Relaxed structures from a DFT study of the step O-H* + Si(nPr)(OMe)3 → O-Si(nPr)(OMe)2* + MeOH on α-cristobalite SiO2(101) with 4.9 single silanols per nm²

They can include metastable forms, forms that only their symmetry keeps from distorting, and reference structures, such as a clean host or a free molecule. Many lattices were held, and may come from another functional. Learned potentials proposed many of the starting structures, and made any amorphous part.

A slab (5 C, 28 H, 66 O and 33 Si atoms), relaxed in r2SCAN+rVV10 with the first 40 atoms held:
132
Lattice="12.8567 0 0 -2.0524 12.6918 0 0 0 22" pbc="T T F"
H 7.08 2.814 4.75
H 3.353 5.987 4.75
H -0.375 9.16 4.75
H 8.755 12.333 4.75
H 1.73 0.184 5.224
H 10.859 3.357 5.224
H 7.132 6.53 5.224
H 3.405 9.703 5.224
O 5.86 1.102 6.082
Si 6.589 2.542 6.105
O 2.133 4.275 6.082
Si 2.862 5.715 6.105
O 11.262 7.448 6.082
Si -0.866 8.888 6.105
O 7.535 10.621 6.082
Si 8.264 12.061 6.105
O 9.267 0.518 6.524
O 5.539 3.691 6.524
O 1.812 6.864 6.524
O 10.941 10.037 6.524
Si 2.254 0.295 6.593
O 0 2.816 6.648
Si 11.383 3.467 6.593
O 9.129 5.989 6.648
Si 7.656 6.64 6.593
O 5.402 9.162 6.648
Si 3.929 9.813 6.593
O 1.675 12.335 6.648
O 2.383 1.84 7.04
O 11.512 5.013 7.04
O 7.785 8.186 7.04
O 4.058 11.358 7.04
Si 5.232 0.017 7.095
Si 1.505 3.19 7.095
Si 10.634 6.363 7.095
Si 6.907 9.536 7.095
O 7.806 2.577 7.164
O 4.078 5.75 7.164
O 0.351 8.923 7.164
O 9.481 12.096 7.164
Si 9.11 1.721 7.602
O 10.409 2.68 7.614
Si 5.378 4.89 7.603
O 6.68 5.847 7.616
Si 1.651 8.066 7.604
O 2.954 9.021 7.617
Si 10.773 11.238 7.596
O -0.772 12.184 7.62
O 5.25 0.624 8.597
O 1.534 3.841 8.567
O 10.686 7.014 8.568
O 6.918 10.17 8.58
O 8.957 1.154 9.105
O 5.188 4.295 9.094
O 1.459 7.499 9.108
O 10.493 10.661 9.077
O 9.23 5.318 9.935
O 0.171 2.103 9.981
Si 0.897 3.551 10.014
Si 10.011 6.736 9.998
O 5.48 8.515 10.018
Si 6.276 9.929 10.04
O 1.772 11.65 10.037
Si 4.626 0.372 10.066
O 8.978 7.924 10.339
O 3.613 1.58 10.428
O -0.163 4.72 10.369
O 5.284 11.141 10.413
Si 9.451 1.372 10.634
Si 5.689 4.509 10.621
Si 1.936 7.669 10.647
Si 11.043 10.812 10.586
O -0.347 10.143 10.658
O 7.169 3.903 10.846
O 10.924 0.758 10.887
O 3.413 7.069 10.879
O 9.572 2.94 11.013
O 5.803 6.078 10.975
O -1.642 12.36 11.017
Si 12.484 1.08 11.126
O 2.072 3.612 11.118
Si 8.709 4.299 11.089
O 11.164 6.738 11.135
Si 4.962 7.448 11.128
O 2.017 9.225 11.095
O 7.457 9.913 11.146
Si 1.145 10.585 11.078
O 5.782 0.361 11.195
Si 3.376 2.744 11.536
Si -0.382 5.861 11.498
Si 8.763 9.035 11.5
O 8.393 0.617 11.58
O 4.664 3.726 11.596
O 0.899 6.847 11.584
O 10.042 10.026 11.586
Si 5.103 12.269 11.575
O 8.911 5.033 12.539
O 1.121 11.26 12.542
O -0.109 1.761 12.585
O 5.143 8.065 12.619
H 0.821 1.79 12.866
H 9.811 4.985 12.894
O -0.734 5.16 12.928
H 8.645 7.34 12.949
H 6.042 8.284 12.897
O 8.464 8.289 12.916
O 2.97 2.129 12.977
H -0.389 4.27 13.071
O 5.067 11.649 13.058
H 3.511 1.417 13.388
H 0.053 8.825 13.409
H 4.357 11.059 13.363
H 2.579 8.374 13.729
H 11.228 8.429 13.741
H -1.351 10.897 13.767
Si 1.634 11.319 14.076
O 4.28 0.155 14.222
C -0.73 8.877 14.173
O 2.936 10.348 14.301
C 2.874 8.95 14.609
C -0.999 10.307 14.62
H 3.87 8.632 14.912
H -0.412 8.25 15.012
H 6.119 0.156 15.183
C 0.228 10.994 15.244
C 5.116 0.569 15.309
H 5.166 1.659 15.29
H 11.038 10.309 15.346
H 2.163 8.769 15.42
H -0.067 11.97 15.65
H 0.584 10.413 16.105
H 4.699 0.25 16.27

A slab (5 C, 28 H, 66 O and 33 Si atoms), relaxed in rev-vdW-DF2 with the first 40 atoms held:
132
Lattice="12.8567 0 0 -2.0524 12.6918 0 0 0 22" pbc="T T F"
H 7.08 2.814 4.75
H 3.353 5.987 4.75
H -0.375 9.16 4.75
H 8.755 12.333 4.75
H 1.73 0.184 5.224
H 10.859 3.357 5.224
H 7.132 6.53 5.224
H 3.405 9.703 5.224
O 5.86 1.102 6.082
Si 6.589 2.542 6.105
O 2.133 4.275 6.082
Si 2.862 5.715 6.105
O 11.262 7.448 6.082
Si -0.866 8.888 6.105
O 7.535 10.621 6.082
Si 8.264 12.061 6.105
O 9.267 0.518 6.524
O 5.539 3.691 6.524
O 1.812 6.864 6.524
O 10.941 10.037 6.524
Si 2.254 0.295 6.593
O 0 2.816 6.648
Si 11.383 3.467 6.593
O 9.129 5.989 6.648
Si 7.656 6.64 6.593
O 5.402 9.162 6.648
Si 3.929 9.813 6.593
O 1.675 12.335 6.648
O 2.383 1.84 7.04
O 11.512 5.013 7.04
O 7.785 8.186 7.04
O 4.058 11.358 7.04
Si 5.232 0.017 7.095
Si 1.505 3.19 7.095
Si 10.634 6.363 7.095
Si 6.907 9.536 7.095
O 7.806 2.577 7.164
O 4.078 5.75 7.164
O 0.351 8.923 7.164
O 9.481 12.096 7.164
Si 9.112 1.716 7.624
O 10.419 2.681 7.646
Si 5.379 4.885 7.625
O 6.69 5.848 7.648
Si 1.652 8.061 7.627
O 2.963 9.022 7.649
Si 10.774 11.233 7.618
O -0.762 12.184 7.651
O 5.25 0.629 8.612
O 1.536 3.854 8.576
O 10.688 7.024 8.579
O 6.916 10.181 8.591
O 8.945 1.138 9.135
O 5.177 4.274 9.122
O 1.449 7.482 9.139
O 10.474 10.648 9.106
O 0.175 2.089 10
Si 0.887 3.559 10.029
O 9.223 5.31 9.955
Si 9.999 6.744 10.016
O 5.476 8.508 10.044
Si 4.615 0.378 10.09
Si 6.263 9.94 10.06
O 1.768 11.639 10.068
O 8.944 7.934 10.348
O 3.578 1.587 10.442
O -0.201 4.724 10.374
O 5.248 11.153 10.425
Si 11.049 10.788 10.622
Si 9.462 1.353 10.672
Si 5.7 4.485 10.657
Si 1.945 7.645 10.687
O -0.341 10.086 10.674
O 10.935 0.707 10.919
O 7.181 3.846 10.877
O 3.425 7.017 10.913
O 5.851 6.064 11.01
O 9.621 2.931 11.055
Si 8.723 4.283 11.129
O 2.053 9.209 11.148
Si 1.147 10.563 11.12
O -1.598 12.343 11.062
O 5.764 0.391 11.245
Si 12.5 1.063 11.166
O 2.06 3.653 11.151
O 11.15 6.769 11.173
Si 4.978 7.429 11.17
O 7.446 9.954 11.183
Si -0.404 5.856 11.533
Si 8.739 9.036 11.536
O 8.394 0.617 11.64
Si 3.353 2.749 11.575
O 0.899 6.83 11.645
O 10.045 10.01 11.647
Si 5.086 12.27 11.62
O 4.667 3.716 11.657
O -0.101 1.762 12.634
O 8.915 5.028 12.59
O 1.083 11.236 12.598
O 5.157 8.043 12.676
H 0.843 1.792 12.915
H 9.829 4.984 12.943
O 8.402 8.267 12.95
O 2.912 2.123 13.017
O -0.784 5.13 12.962
H 8.603 7.31 12.976
H 6.074 8.231 12.958
H -0.442 4.225 13.092
O 5.053 11.632 13.108
H 3.455 1.402 13.441
H 4.329 11.04 13.417
H -0.014 8.768 13.511
H 2.523 8.346 13.871
H 11.161 8.366 13.903
H -1.421 10.85 13.871
Si 1.594 11.306 14.146
O 4.228 0.164 14.28
C -0.78 8.83 14.303
O 2.921 10.345 14.377
C 2.88 8.948 14.721
C -1.046 10.271 14.733
H 3.903 8.635 14.964
H 6.095 0.188 15.215
H -0.433 8.215 15.151
C 5.087 0.608 15.347
H 5.137 1.705 15.294
C 0.187 10.978 15.33
H 10.997 10.281 15.48
H 2.223 8.783 15.591
H -0.112 11.966 15.728
H 0.564 10.409 16.201
H 4.681 0.316 16.331

A slab (5 C, 28 H, 66 O and 33 Si atoms), relaxed in PBEsol with the first 40 atoms held:
132
Lattice="12.8567 0 0 -2.0524 12.6918 0 0 0 22" pbc="T T F"
H 7.08 2.814 4.75
H 3.353 5.987 4.75
H -0.375 9.16 4.75
H 8.755 12.333 4.75
H 1.73 0.184 5.224
H 10.859 3.357 5.224
H 7.132 6.53 5.224
H 3.405 9.703 5.224
O 5.86 1.102 6.082
Si 6.589 2.542 6.105
O 2.133 4.275 6.082
Si 2.862 5.715 6.105
O 11.262 7.448 6.082
Si -0.866 8.888 6.105
O 7.535 10.621 6.082
Si 8.264 12.061 6.105
O 9.267 0.518 6.524
O 5.539 3.691 6.524
O 1.812 6.864 6.524
O 10.941 10.037 6.524
Si 2.254 0.295 6.593
O 0 2.816 6.648
Si 11.383 3.467 6.593
O 9.129 5.989 6.648
Si 7.656 6.64 6.593
O 5.402 9.162 6.648
Si 3.929 9.813 6.593
O 1.675 12.335 6.648
O 2.383 1.84 7.04
O 11.512 5.013 7.04
O 7.785 8.186 7.04
O 4.058 11.358 7.04
Si 5.232 0.017 7.095
Si 1.505 3.19 7.095
Si 10.634 6.363 7.095
Si 6.907 9.536 7.095
O 7.806 2.577 7.164
O 4.078 5.75 7.164
O 0.351 8.923 7.164
O 9.481 12.096 7.164
Si 9.114 1.72 7.617
O 10.417 2.683 7.633
Si 5.381 4.888 7.619
O 6.686 5.85 7.635
Si 1.653 8.063 7.623
O 2.96 9.023 7.637
Si 10.775 11.236 7.614
O -0.764 12.184 7.639
O 5.233 0.602 8.617
O 1.541 3.857 8.567
O 10.694 7.019 8.575
O 6.904 10.167 8.595
O 8.969 1.166 9.137
O 5.2 4.286 9.12
O 1.466 7.508 9.145
O 10.488 10.682 9.113
O 9.186 5.349 9.946
O 0.188 2.101 9.989
Si 0.892 3.568 10.016
Si 9.997 6.758 10.006
Si 4.624 0.393 10.109
O 5.428 8.555 10.07
Si 6.258 9.957 10.069
O 1.76 11.67 10.16
O -0.197 4.729 10.348
O 8.974 7.971 10.324
O 3.607 1.619 10.442
O 5.286 11.197 10.439
Si 11.027 10.831 10.639
Si 9.462 1.411 10.674
Si 5.686 4.525 10.66
Si 1.921 7.668 10.703
O -0.364 10.142 10.721
O 7.164 3.914 10.936
O 10.936 0.795 10.961
O 9.593 2.987 11.048
O 5.813 6.105 10.985
O 3.4 7.067 10.971
O 2.066 3.676 11.128
Si 8.71 4.342 11.141
O -1.637 12.378 11.095
O 5.789 0.426 11.238
Si 12.505 1.118 11.182
O 11.143 6.759 11.162
Si 4.956 7.468 11.193
O 2.002 9.223 11.18
O 7.442 9.943 11.185
Si 1.121 10.586 11.183
Si -0.414 5.846 11.512
Si 8.744 9.042 11.527
O 8.404 0.669 11.639
Si 3.353 2.778 11.562
O 0.875 6.831 11.635
Si 5.109 12.314 11.624
O 4.651 3.758 11.655
O 10.024 10.043 11.652
O -0.049 1.849 12.621
O 8.96 5.096 12.584
O 5.189 8.046 12.7
O 1.057 11.208 12.683
H 0.911 1.891 12.864
O -0.805 5.096 12.922
H 9.897 5.051 12.886
H 8.624 7.285 12.917
H 6.122 8.228 12.938
O 8.414 8.243 12.921
O 2.887 2.157 12.993
H -0.494 4.171 13.008
O 5.072 11.706 13.118
H 3.418 1.423 13.43
H 4.324 11.163 13.471
H 0.089 8.744 13.794
H 2.791 8.476 13.944
H -1.364 10.801 14.099
Si 1.623 11.374 14.197
O 4.186 0.261 14.251
H 11.286 8.323 14.261
O 3.012 10.504 14.417
C -0.655 8.829 14.607
C 3.045 9.126 14.798
C -0.934 10.277 14.971
H 6.069 0.371 15.14
H 4.068 8.887 15.119
H 5.059 1.857 15.206
C 5.046 0.759 15.282
H -0.266 8.263 15.473
C 0.306 11.03 15.467
H 2.342 8.934 15.629
H 11.144 10.314 15.756
H 0.012 12.022 15.865
H 4.674 0.477 16.285
H 0.76 10.492 16.322
